Relaxed surfaces of GeBi2S4 (R-3m)

Miller indices refer to the conventional cell with roughly a = 3.9 Å, c = 37.1 Å. A slab's termination, or an adsorbate's site, needn't be the most stable one. Unless it was free, the lattice is the bulk crystal's, which may come from another functional.

A (0001) slab (2 Bi, 1 Ge and 4 S atoms), relaxed in r2SCAN+rVV10:
7
Lattice="3.9594 0 0 -1.9797 3.429 0 0 0 24.1796" pbc="T T F"
S 0 0 7.234
Bi 0 2.286 8.689
S 1.98 1.143 10.601
Ge 0 0 12.09
S 0 2.286 13.579
Bi 1.98 1.143 15.491
S 0 0 16.946
